Relaxed structures from a DFT study of vanadium (V, which isn't a vacancy) on Si's site next to interstitial C in SiC (P63mc); 4H polytype

They can include metastable forms, forms that only their symmetry keeps from distorting, and reference structures, such as a clean host or a free molecule. Many lattices were held, and may come from another functional. Learned potentials proposed many of the starting structures, and made any amorphous part.

A supercell with the defect (49 C, 47 Si and 1 V atoms, charge -1), relaxed in r2SCAN:
97
Lattice="9.2337 5.3311 0 -9.2337 5.3311 0 0 5.3311 10.0772" pbc="T T T"
C 6.159 5.33 0.969
C -1.545 2.649 1.895
C 1.54 2.664 1.883
C -6.157 5.329 1.891
C -3.078 5.331 1.888
C 0.001 5.329 1.891
C 3.093 5.332 1.889
C -4.608 8.012 1.894
C -1.548 8.012 1.894
C 1.537 7.996 1.883
C 4.622 7.981 1.895
C -0.016 10.664 1.887
C 6.154 5.333 2.352
Si 0.001 1.772 2.518
Si -4.616 4.438 2.514
Si -1.539 4.438 2.514
Si 1.546 4.441 2.509
Si -6.152 7.109 2.51
Si -3.077 7.112 2.524
Si -0.003 7.109 2.51
Si 3.078 7.102 2.518
Si 1.532 9.773 2.508
Si 4.58 4.427 2.612
Si 6.156 7.149 2.616
Si -1.5 9.758 2.61
C -1.536 4.443 4.412
C 1.546 4.434 4.4
C -6.155 7.104 4.404
C -3.076 7.11 4.422
C 0.002 7.104 4.404
C 3.072 7.1 4.41
C 1.535 9.766 4.4
C 4.617 9.774 4.412
C 0.009 12.431 4.41
C 6.157 7.147 4.49
C -4.649 9.763 4.483
C -1.503 9.765 4.483
Si 0.014 5.324 5.012
Si -7.69 7.993 5.036
Si -4.624 8 5.044
Si -1.53 8 5.044
Si 1.535 7.994 5.036
Si 4.598 7.999 5.044
Si 7.715 7.999 5.044
Si 3.065 10.655 5.012
Si -3.077 5.331 5.051
Si 3.065 5.33 5.064
Si -3.077 10.667 5.062
Si 0.015 10.661 5.064
C 0.031 5.318 6.878
C -4.62 8.018 6.9
C -1.536 8.019 6.899
C 1.531 7.995 6.926
C 4.58 7.981 6.9
C 3.048 10.649 6.878
C -6.165 10.667 6.94
C -3.078 10.667 6.947
C 0.009 10.667 6.941
C -1.502 13.313 6.9
C 1.547 13.327 6.926
C 6.156 10.657 6.962
Si -1.456 6.261 7.496
Si 6.155 8.789 7.494
Si 4.534 11.591 7.496
Si 1.539 6.221 7.567
Si -6.157 8.893 7.567
Si -3.078 8.883 7.557
Si -0.001 8.893 7.567
Si 3.071 8.888 7.553
Si -4.627 11.549 7.571
Si -1.53 11.549 7.572
Si 1.538 11.553 7.568
Si 0.006 14.22 7.553
C -1.341 6.333 9.297
C 6.156 8.656 9.297
C 4.422 11.66 9.301
C 3.081 8.892 9.447
V 6.155 10.661 9.422
C -0.005 14.223 9.447
C 1.557 6.221 9.459
C -6.164 8.905 9.46
C -3.078 8.878 9.452
C 0.008 8.907 9.46
C -4.632 11.535 9.464
C -1.526 11.535 9.464
C 1.521 11.552 9.46
Si -0.01 5.346 10.062
Si -1.531 7.98 10.064
Si 1.541 7.999 10.065
Si 4.633 8.001 10.063
Si -6.158 10.663 10.074
Si -3.078 10.66 10.068
Si 0.001 10.664 10.074
Si 3.088 10.677 10.064
Si -1.555 13.331 10.063
Si 1.538 13.33 10.066
Si 4.61 13.31 10.065

A supercell with the defect (49 C, 47 Si and 1 V atoms, charge -1), relaxed in HSE06:
97
Lattice="9.2337 5.3311 0 -9.2337 5.3311 0 0 5.3311 10.0772" pbc="T T T"
C 6.159 5.33 0.965
C -1.545 2.65 1.895
C 1.54 2.664 1.883
C -6.157 5.329 1.891
C -3.078 5.331 1.888
C 0.001 5.329 1.892
C 3.093 5.332 1.889
C -4.608 8.012 1.894
C -1.548 8.011 1.894
C 1.537 7.995 1.883
C 4.622 7.981 1.895
C -0.016 10.664 1.887
C 6.155 5.333 2.348
Si 0.001 1.772 2.518
Si -4.616 4.438 2.514
Si -1.539 4.438 2.514
Si 1.546 4.441 2.508
Si -6.152 7.109 2.51
Si -3.077 7.111 2.524
Si -0.003 7.109 2.51
Si 3.077 7.103 2.518
Si 1.532 9.773 2.508
Si 4.578 4.426 2.613
Si 6.156 7.151 2.617
Si -1.498 9.757 2.611
C -1.537 4.443 4.412
C 1.547 4.434 4.4
C -6.155 7.104 4.404
C -3.076 7.11 4.422
C 0.002 7.104 4.404
C 3.071 7.1 4.41
C 1.534 9.765 4.4
C 4.617 9.774 4.412
C 0.009 12.431 4.41
C 6.157 7.147 4.49
C -4.649 9.764 4.484
C -1.503 9.765 4.483
Si 0.014 5.324 5.011
Si -7.69 7.993 5.036
Si -4.624 7.999 5.043
Si -1.53 8 5.043
Si 1.535 7.994 5.036
Si 4.597 7.999 5.043
Si 7.716 7.999 5.044
Si 3.065 10.655 5.011
Si -3.077 5.33 5.052
Si 3.064 5.33 5.064
Si -3.077 10.667 5.06
Si 0.016 10.661 5.065
C 0.031 5.318 6.878
C -4.619 8.019 6.9
C -1.536 8.02 6.899
C 1.531 7.995 6.926
C 4.58 7.981 6.899
C 3.047 10.649 6.878
C -6.165 10.667 6.941
C -3.078 10.668 6.947
C 0.009 10.667 6.942
C -1.502 13.313 6.9
C 1.547 13.327 6.927
C 6.156 10.657 6.962
Si -1.457 6.261 7.495
Si 6.155 8.789 7.493
Si 4.535 11.591 7.495
Si 1.539 6.221 7.568
Si -6.156 8.892 7.567
Si -3.078 8.884 7.557
Si -0.001 8.893 7.567
Si 3.07 8.888 7.553
Si -4.626 11.55 7.572
Si -1.531 11.55 7.572
Si 1.538 11.553 7.569
Si 0.006 14.22 7.553
C -1.343 6.332 9.297
C 6.156 8.659 9.296
C 4.424 11.659 9.301
C 3.08 8.892 9.448
V 6.155 10.661 9.432
C -0.004 14.223 9.447
C 1.557 6.221 9.46
C -6.163 8.905 9.46
C -3.078 8.879 9.452
C 0.008 8.907 9.46
C -4.632 11.536 9.464
C -1.526 11.536 9.465
C 1.521 11.552 9.461
Si -0.01 5.346 10.061
Si -1.531 7.98 10.063
Si 1.54 7.999 10.065
Si 4.633 8.001 10.062
Si -6.158 10.663 10.074
Si -3.078 10.661 10.067
Si 0.001 10.664 10.074
Si 3.088 10.677 10.063
Si -1.555 13.332 10.062
Si 1.539 13.33 10.065
Si 4.61 13.309 10.063

A supercell with the defect (49 C, 47 Si and 1 V atoms, charge -1), relaxed in PBEsol:
97
Lattice="9.2337 5.3311 0 -9.2337 5.3311 0 0 5.3311 10.0772" pbc="T T T"
C 6.161 5.328 0.964
C -1.545 2.649 1.895
C 1.539 2.663 1.882
C -6.158 5.329 1.891
C -3.078 5.332 1.888
C 0.001 5.329 1.892
C 3.093 5.332 1.889
C -4.608 8.013 1.894
C -1.549 8.012 1.894
C 1.537 7.995 1.883
C 4.622 7.981 1.896
C -0.016 10.664 1.886
C 6.154 5.334 2.35
Si 0.001 1.771 2.518
Si -4.616 4.439 2.513
Si -1.539 4.438 2.513
Si 1.546 4.441 2.508
Si -6.152 7.109 2.51
Si -3.077 7.112 2.524
Si -0.003 7.11 2.51
Si 3.077 7.102 2.518
Si 1.531 9.772 2.508
Si 4.576 4.426 2.612
Si 6.156 7.153 2.616
Si -1.496 9.757 2.609
C -1.537 4.443 4.411
C 1.548 4.433 4.399
C -6.154 7.104 4.404
C -3.076 7.11 4.422
C 0.002 7.104 4.404
C 3.071 7.1 4.409
C 1.534 9.765 4.399
C 4.618 9.774 4.411
C 0.01 12.43 4.409
C 6.157 7.147 4.491
C -4.649 9.764 4.484
C -1.503 9.766 4.483
Si 0.015 5.324 5.01
Si -7.689 7.994 5.036
Si -4.623 7.999 5.043
Si -1.53 8 5.042
Si 1.535 7.994 5.037
Si 4.596 7.999 5.043
Si 7.718 7.999 5.043
Si 3.065 10.655 5.009
Si -3.077 5.33 5.051
Si 3.064 5.331 5.066
Si -3.077 10.668 5.059
Si 0.016 10.662 5.066
C 0.031 5.317 6.877
C -4.618 8.019 6.901
C -1.538 8.02 6.899
C 1.529 7.995 6.927
C 4.577 7.981 6.899
C 3.047 10.647 6.877
C -6.165 10.667 6.943
C -3.078 10.669 6.946
C 0.009 10.667 6.944
C -1.5 13.313 6.9
C 1.548 13.326 6.927
C 6.156 10.656 6.962
Si -1.458 6.26 7.492
Si 6.155 8.789 7.488
Si 4.536 11.589 7.492
Si 1.537 6.221 7.569
Si -6.155 8.892 7.569
Si -3.079 8.884 7.558
Si -0.003 8.892 7.568
Si 3.069 8.888 7.555
Si -4.627 11.551 7.573
Si -1.531 11.551 7.573
Si 1.54 11.553 7.57
Si 0.007 14.22 7.554
C -1.348 6.329 9.298
C 6.156 8.663 9.297
C 4.43 11.655 9.304
C 3.078 8.891 9.449
V 6.155 10.66 9.401
C -0.002 14.222 9.448
C 1.553 6.22 9.461
C -6.16 8.903 9.461
C -3.079 8.881 9.453
C 0.005 8.905 9.461
C -4.633 11.539 9.465
C -1.526 11.539 9.465
C 1.525 11.551 9.461
Si -0.012 5.343 10.064
Si -1.536 7.98 10.067
Si 1.538 7.998 10.065
Si 4.631 8.005 10.066
Si -6.158 10.663 10.074
Si -3.078 10.664 10.067
Si 0.002 10.664 10.074
Si 3.09 10.674 10.067
Si -1.553 13.335 10.066
Si 1.541 13.329 10.067
Si 4.614 13.309 10.068

A supercell with the defect (49 C, 47 Si and 1 V atoms, charge -1), relaxed in RPBE:
97
Lattice="9.2337 5.3311 0 -9.2337 5.3311 0 0 5.3311 10.0772" pbc="T T T"
C 6.16 5.328 0.969
C -1.545 2.65 1.895
C 1.539 2.664 1.882
C -6.158 5.329 1.892
C -3.078 5.332 1.888
C 0.001 5.329 1.892
C 3.092 5.332 1.889
C -4.608 8.012 1.894
C -1.548 8.012 1.894
C 1.537 7.995 1.883
C 4.621 7.981 1.896
C -0.016 10.664 1.886
C 6.154 5.334 2.358
Si 0.001 1.771 2.518
Si -4.616 4.439 2.514
Si -1.539 4.438 2.514
Si 1.546 4.441 2.509
Si -6.152 7.109 2.51
Si -3.077 7.111 2.524
Si -0.003 7.11 2.511
Si 3.077 7.102 2.518
Si 1.531 9.772 2.508
Si 4.575 4.425 2.613
Si 6.156 7.154 2.616
Si -1.496 9.756 2.609
C -1.537 4.443 4.411
C 1.548 4.433 4.399
C -6.155 7.104 4.404
C -3.076 7.11 4.421
C 0.002 7.104 4.404
C 3.07 7.1 4.409
C 1.534 9.765 4.399
C 4.618 9.774 4.411
C 0.01 12.43 4.409
C 6.157 7.149 4.492
C -4.65 9.764 4.485
C -1.502 9.766 4.484
Si 0.015 5.324 5.009
Si -7.689 7.993 5.036
Si -4.623 7.999 5.042
Si -1.53 8 5.042
Si 1.535 7.994 5.037
Si 4.596 8 5.042
Si 7.718 8 5.042
Si 3.065 10.654 5.009
Si -3.077 5.33 5.05
Si 3.064 5.331 5.066
Si -3.077 10.668 5.059
Si 0.017 10.662 5.066
C 0.032 5.316 6.876
C -4.618 8.02 6.9
C -1.538 8.021 6.899
C 1.529 7.995 6.927
C 4.577 7.981 6.899
C 3.046 10.647 6.877
C -6.165 10.667 6.943
C -3.078 10.669 6.947
C 0.009 10.668 6.944
C -1.499 13.313 6.899
C 1.548 13.326 6.927
C 6.156 10.656 6.96
Si -1.456 6.261 7.491
Si 6.155 8.787 7.487
Si 4.534 11.59 7.491
Si 1.537 6.221 7.57
Si -6.155 8.892 7.569
Si -3.078 8.885 7.558
Si -0.002 8.892 7.569
Si 3.069 8.888 7.555
Si -4.627 11.55 7.573
Si -1.531 11.551 7.574
Si 1.54 11.553 7.57
Si 0.007 14.22 7.554
C -1.339 6.334 9.297
C 6.156 8.653 9.295
C 4.422 11.66 9.302
C 3.079 8.892 9.448
V 6.155 10.66 9.405
C -0.003 14.223 9.448
C 1.555 6.22 9.461
C -6.161 8.904 9.461
C -3.078 8.88 9.453
C 0.006 8.906 9.461
C -4.633 11.537 9.465
C -1.525 11.537 9.466
C 1.523 11.552 9.461
Si -0.01 5.343 10.064
Si -1.534 7.981 10.066
Si 1.539 7.998 10.065
Si 4.63 8.002 10.065
Si -6.158 10.663 10.075
Si -3.078 10.663 10.067
Si 0.002 10.664 10.075
Si 3.088 10.675 10.067
Si -1.552 13.333 10.065
Si 1.541 13.33 10.066
Si 4.612 13.31 10.067
